Relaxed point defects in Ag2GeS3 (Cmc21)

Each is one defect in a periodic cell, named by the atoms that it adds and removes. Nearby atoms may have rearranged, and its site needn't be the most stable one. Unless it was free, the lattice is the bulk crystal's, which may come from another functional.

Ge in place of one Ag atom (Ag15Ge9S24, charge +3), loosely relaxed in r2SCAN:
48
Lattice="0 7.0447 -6.4474 0 7.0447 6.4474 11.8178 0 0" pbc="T T T"
S 5.895 8.011 -4.3
S 1.835 8.434 -4.162
S 7.781 4.895 -3.988
S 9.961 8.436 -3.998
S 4.043 4.868 -3.92
Ge 11.724 9.57 -3.472
Ge 5.922 5.873 -3.41
Ag 1.835 6.013 -3.328
Ag 9.955 6.032 -3.241
Ag 4.169 9.518 -3.239
Ag 7.713 9.511 -3.234
S 0.145 9.718 -1.158
S 5.902 6.014 -1.079
S 0.146 2.407 -0.935
S 7.536 2.202 -0.805
S 9.993 5.56 -0.759
S 1.881 5.655 -0.837
S 7.788 9.14 -0.753
S 4.062 9.194 -0.781
S 9.897 12.813 -0.778
S 3.855 2.082 -0.73
S 1.872 13.07 -0.641
Ag 1.862 8.053 -0.185
Ge 5.915 8.143 -0.213
Ge 11.737 11.85 -0.197
Ge 5.854 0.981 -0.142
Ag 9.792 1.164 -0.096
Ag 4.036 4.594 -0.056
Ge 0.065 4.696 -0.126
Ag 10.031 8.038 -0.126
Ge 1.879 1.179 0.01
Ag 7.724 4.593 -0.006
Ag 7.717 11.551 -0.042
Ag 4.354 11.482 0.113
S 5.894 8.024 2.131
S 11.805 11.587 2.107
S 0.075 4.643 2.195
S 1.891 8.391 2.341
S 9.958 8.449 2.424
S 4.049 4.85 2.452
S 7.765 4.858 2.49
Ge 0.041 9.381 2.826
Ge 5.907 5.889 2.969
Ag 9.905 6.062 3.147
Ag 4.049 9.487 3.133
Ag 7.714 9.537 3.135
Ag 2.006 6.082 3.262
S 5.882 5.989 5.335

Ge in place of one Ag atom (Ag15Ge9S24, charge +1), loosely relaxed in r2SCAN:
48
Lattice="0 7.0447 -6.4474 0 7.0447 6.4474 11.8178 0 0" pbc="T T T"
S 5.903 8.019 -4.266
S 1.885 8.447 -4.089
S 9.98 8.413 -3.987
S 4.059 4.866 -3.897
S 7.778 4.879 -3.941
Ge 11.811 9.48 -3.49
Ge 5.924 5.889 -3.382
Ag 1.842 6.049 -3.314
Ag 7.753 9.518 -3.259
Ag 9.979 6.003 -3.195
Ag 4.123 9.55 -3.211
S 11.61 2.675 -1.12
S 0.054 9.542 -1.135
S 5.906 6.003 -1.044
S 1.813 5.726 -0.797
S 7.724 9.214 -0.753
S 10.033 12.722 -0.771
S 4.019 2.089 -0.654
S 7.735 2.124 -0.707
S 9.884 5.781 -0.683
S 4.037 9.144 -0.73
S 2.01 12.54 -0.676
Ge 11.755 4.775 -0.213
Ge 5.904 8.143 -0.187
Ge 0.035 11.653 -0.217
Ge 1.78 0.977 -0.15
Ge 5.923 1.054 -0.14
Ag 9.964 8.199 -0.062
Ag 10.007 1.016 -0.03
Ag 7.725 4.532 0.003
Ag 3.986 4.588 -0.033
Ag 7.79 11.625 -0.007
Ag 1.836 8.081 0.079
Ag 4.315 11.485 0.098
S 0.024 4.581 2.138
S 11.797 11.594 2.117
S 5.904 8.052 2.163
S 4.042 4.897 2.485
S 7.766 4.887 2.507
S 9.946 8.439 2.452
S 1.822 8.432 2.577
Ge 5.908 5.913 3.011
Ge 11.768 9.488 3.015
Ag 9.973 6.037 3.169
Ag 7.747 9.522 3.236
Ag 1.864 6.047 3.308
Ag 4.061 9.493 3.265
S 5.929 6.014 5.372

Ge in place of one Ag atom (Ag15Ge9S24, charge +2, atomic moments summing to 0.8 μB), loosely relaxed in r2SCAN:
48
Lattice="0 7.0447 -6.4474 0 7.0447 6.4474 11.8178 0 0" pbc="T T T"
S 5.905 8.026 -4.31
S 1.875 8.447 -4.11
S 7.771 4.891 -3.985
S 9.962 8.435 -4.021
S 4.047 4.882 -3.937
Ge 11.777 9.51 -3.502
Ge 5.918 5.895 -3.419
Ag 1.823 6.035 -3.342
Ag 7.732 9.542 -3.272
Ag 9.944 6.037 -3.247
Ag 4.132 9.548 -3.248
S 0.074 9.586 -1.155
S 11.771 2.581 -1.089
S 5.899 6.014 -1.084
S 7.694 2.156 -0.778
S 1.839 5.718 -0.832
S 4.046 9.176 -0.78
S 7.754 9.183 -0.782
S 9.976 12.75 -0.772
S 4.01 2.111 -0.713
S 9.932 5.708 -0.747
S 1.945 12.696 -0.668
Ge 5.924 1.039 -0.173
Ge 11.81 4.747 -0.206
Ge 5.907 8.149 -0.224
Ge 11.795 11.701 -0.211
Ge 1.871 1.057 -0.091
Ag 9.946 1.082 -0.084
Ag 4.001 4.595 -0.07
Ag 9.981 8.131 -0.072
Ag 7.727 4.556 -0.03
Ag 1.853 8.083 -0.01
Ag 7.738 11.59 -0.042
Ag 4.274 11.509 0.057
S 0.041 4.603 2.138
S 5.895 8.056 2.119
S 11.783 11.585 2.115
S 4.046 4.892 2.443
S 9.952 8.436 2.445
S 7.768 4.895 2.466
S 1.852 8.419 2.487
Ge 5.907 5.919 2.966
Ge 11.806 9.445 2.964
Ag 9.962 6.036 3.164
Ag 4.056 9.513 3.197
Ag 7.733 9.538 3.165
Ag 1.908 6.056 3.281
S 5.911 6.012 5.333
